Relaxed surfaces of Bi2Ti2O7 (P41212)

Miller indices refer to the conventional cell with roughly a = 7.3 Å, c = 10.3 Å. A slab's termination, or an adsorbate's site, needn't be the most stable one. Unless it was free, the lattice is the bulk crystal's, which may come from another functional.

A (100) slab (16 Bi, 56 O and 16 Ti atoms), relaxed in r2SCAN with the first 42 atoms held:
88
Lattice="7.3463 0 0 0 10.4914 0 0 0 30.1585" pbc="T T F"
O 3.357 2.623 11.722
Bi 2.022 9.421 11.688
O 4.064 0 11.797
O 0.535 2.509 11.789
O 6.963 10.378 11.941
O 5.379 5.246 13.112
Bi 3.392 6.316 13.057
O 1.904 0.591 13.217
Ti 0.018 1.175 13.19
O 1.862 4.654 13.175
Ti 3.691 1.448 13.295
O 5.577 2.031 13.268
O 5.535 8.46 13.31
Bi 7.065 6.798 13.428
O 1.706 7.869 13.373
O 3.29 2.736 14.544
O 4.208 0.114 14.696
O 0.391 2.623 14.688
O 7.03 0 14.763
Bi 5.696 3.693 14.798
Ti 1.889 4.071 15.061
Ti 5.457 9.317 15.097
O 0.316 5.246 15.395
Bi 1.651 8.939 15.361
O 3.138 5.359 15.462
O 6.956 7.869 15.47
O 4.056 7.982 15.614
Bi 0.282 1.553 16.73
O 5.64 2.623 16.786
O 1.811 3.214 16.849
O 5.443 5.837 16.941
Ti 3.655 6.694 16.863
O 1.769 7.277 16.891
O 1.967 0 17.046
Ti 7.328 6.42 16.968
O 5.484 9.9 16.983
Bi 3.955 1.07 17.102
O 0.383 5.132 18.217
O 3.282 5.246 18.362
O 6.811 7.755 18.369
O 3.989 7.869 18.436
Bi 5.324 4.176 18.471
O 7.009 10.305 7.484
O 4.132 0.054 7.63
Bi 1.409 8.766 7.829
Ti 5.338 9.368 8.03
O 6.912 7.77 8.237
O 4.147 7.886 8.272
Bi 7.204 1.127 9.245
O 5.356 2.554 9.33
O 1.806 7.08 9.352
O 1.985 2.967 9.49
O 1.552 10.07 9.5
Bi 3.577 1.44 9.613
O 5.435 5.883 9.596
Ti 3.687 6.819 9.688
Ti 7.21 6.657 9.764
O 5.66 10.017 9.752
O 0.357 5.049 10.647
O 3.291 5.282 10.945
Bi 5.468 4.142 10.97
O 6.865 7.785 11.133
O 3.96 7.966 11.09
Ti 1.776 3.719 11.183
Ti 5.491 9.252 11.574
Ti 1.855 4.006 18.585
O 0.481 2.539 19.026
Ti 5.571 8.965 18.976
O 3.386 2.72 19.068
O 4.055 0.036 19.214
Bi 1.878 9.387 19.188
O 6.989 10.295 19.511
Ti 0.136 1.412 20.395
O 1.686 4.771 20.406
Ti 3.659 1.574 20.471
Bi 3.77 6.686 20.545
O 1.911 0.637 20.563
O 5.794 4.825 20.658
O 5.361 8.213 20.669
O 5.54 1.835 20.806
O 1.99 7.8 20.828
Bi 0.143 6.373 20.914
O 0.434 2.525 21.922
O 3.199 2.64 21.887
Ti 2.009 4.122 22.129
Bi 5.937 3.52 22.329
O 3.215 5.3 22.529
O 0.337 5.06 22.674

A (113) slab (32 Bi, 112 O and 32 Ti atoms), relaxed in r2SCAN with the first 67 atoms held:
176
Lattice="10.3892 0 0 5.1946 18.7863 0 0 0 26.3039" pbc="T T F"
O 10.389 18.029 11.079
O 13.636 18.156 11.13
O 10.389 8.418 11.226
O 5.165 12.132 11.174
O 12.879 12.883 11.245
Ti 6.518 10.716 11.424
Ti 9.066 1.24 11.48
O 7.727 9.143 11.45
Bi 11.357 10.789 11.501
Bi 4.226 1.284 11.577
O 2.782 3.015 11.701
O 5.747 3.015 11.701
O 9.942 3.015 11.701
Bi 4.226 4.746 11.826
Ti 9.066 4.789 11.923
Bi 6.163 14.027 11.902
Ti 11.712 14.1 11.979
O 12.921 15.672 11.953
O 7.684 11.933 12.158
O 10.36 12.684 12.229
O 5.195 16.398 12.177
O 8.441 6.66 12.272
O 5.195 6.787 12.324
Bi 3.828 8.583 12.405
O 1.948 6.787 12.461
O 10.419 0.476 12.698
Ti 9.041 8.347 12.689
O 10.389 15.569 12.735
Ti 6.543 17.781 12.662
Bi 11.756 17.428 12.774
O 7.899 1.462 12.884
O 7.857 16.333 12.934
O 5.642 10.253 13.152
O 9.837 10.253 13.152
O 12.802 10.253 13.152
O 2.705 0.258 13.42
O 7.857 4.174 13.37
Bi 1.366 3.079 13.53
O 5.224 1.245 13.606
Ti 6.543 2.726 13.642
O 10.389 4.938 13.569
Ti 9.041 12.159 13.614
O 12.337 13.72 13.843
Bi 3.828 11.924 13.899
O 5.195 13.72 13.98
O 8.441 13.847 14.031
O 5.195 4.108 14.127
O 10.36 7.823 14.075
O 7.684 8.574 14.146
Ti 11.712 6.407 14.325
O 2.532 4.834 14.351
Bi 6.163 6.48 14.402
Ti 9.066 15.717 14.381
Bi 14.616 15.761 14.478
O 5.747 17.492 14.602
O 9.942 17.492 14.602
O 13.171 17.492 14.602
Bi 9.421 0.437 14.727
Ti 3.872 0.48 14.824
Bi 11.357 9.717 14.803
Ti 6.518 9.79 14.88
O 7.727 11.363 14.854
O 2.49 7.624 15.059
O 5.165 8.375 15.13
O 10.389 12.089 15.078
O 3.246 2.351 15.173
O 10.389 2.478 15.225
O 4.504 1.029 6.86
O 7.874 11.841 7.286
O 7.321 0.034 7.596
O 3.528 4.03 7.67
Bi 12.179 11.668 7.734
O 10.625 13.448 7.727
O 10.764 16.192 7.706
O 12.649 9.279 7.807
O 5.135 9.884 7.769
Bi 8.566 1.65 8.039
Ti 3.818 2.186 7.959
O 7.122 3.328 8.074
Ti 6.312 11.256 8.079
Bi 10.677 18.271 8.236
O 10.151 3.588 8.3
O 4.283 7.245 8.434
O 7.506 17.219 8.377
O 5.321 12.733 8.458
O 13.09 13.543 8.489
Bi 6.046 15.34 8.545
Ti 11.643 14.928 8.616
O 2.326 1.322 8.707
Ti 3.908 5.514 8.721
Ti 3.714 9.106 8.739
Bi 9.239 5.452 8.758
O 10.99 6.994 8.846
O 8.157 7.695 8.922
Bi 9.924 8.795 8.925
Bi 9.02 12.715 8.894
O 10.637 11.234 9.228
O 12.964 16.089 9.277
Ti 6.612 18.411 9.31
O 4.979 2.084 9.391
O 3.2 11.088 9.36
O 5.165 17.142 9.394
O 7.131 10.928 9.65
Bi 1.068 2.974 9.846
Ti 6.551 3.293 9.762
O 5.279 4.893 9.792
Ti 3.906 12.778 9.775
O 10.373 1.067 9.866
O 7.414 14.694 9.978
O 7.823 1.865 10.085
O 2.697 5.579 10.083
O 4.663 14.609 10.268
O 10.795 14.684 10.278
O 7.887 4.589 10.468
Bi 6.615 7.559 10.461
O 2.617 8.412 10.46
Ti 14.12 16.479 10.606
O 10.36 5.459 10.708
Ti 11.83 6.962 10.695
O 5.138 9.231 10.657
Bi 9.101 16.21 10.951
O 7.314 18.137 10.983
O 7.26 2.466 15.36
Bi 8.872 4.258 15.395
Ti 3.883 4.076 15.539
Ti 11.828 13.495 15.624
O 5.143 11.292 15.698
Bi 6.571 13.019 15.729
O 10.422 15.167 15.684
O 13.029 12.104 15.875
O 7.921 15.833 15.868
O 4.619 5.898 16.021
O 10.769 5.991 16.013
O 13.069 14.903 16.302
Bi 11.469 17.337 16.278
O 7.879 18.625 16.264
O 5.217 0.579 16.389
O 7.415 5.861 16.387
Ti 3.851 7.685 16.481
O 5.259 15.638 16.535
Ti 6.725 17.191 16.644
O 7.158 9.541 16.681
O 5.154 3.445 16.89
O 3.243 9.432 16.946
O 2.544 4.246 17.014
Bi 1.344 2.515 17.071
Bi 9.688 11.726 17.197
Ti 6.534 2.125 17.307
O 10.682 9.282 17.343
O 5.252 18.49 17.273
O 7.821 0.365 17.367
Bi 9.036 7.786 17.426
O 8.117 13.123 17.384
O 10.934 13.362 17.418
Ti 11.471 5.627 17.621
Ti 3.83 11.396 17.553
Ti 14.328 14.973 17.574
Bi 9.132 15.119 17.625
O 2.569 6.922 17.704
Bi 6.056 5.185 17.827
O 10.528 3.976 17.894
O 5.237 7.74 17.866
O 4.349 13.265 17.87
O 7.508 3.442 17.964
O 10.226 17.171 18.113
Bi 4.082 0.231 18.246
Ti 6.298 9.17 18.215
O 7.298 16.769 18.217
Ti 14.227 18.309 18.281
O 5.204 10.622 18.54
Bi 12.337 8.998 18.611
O 12.799 11.179 18.583
O 13.862 16.588 18.56
O 10.415 6.705 18.655
O 5.741 1.419 18.814
O 7.801 8.514 19.042
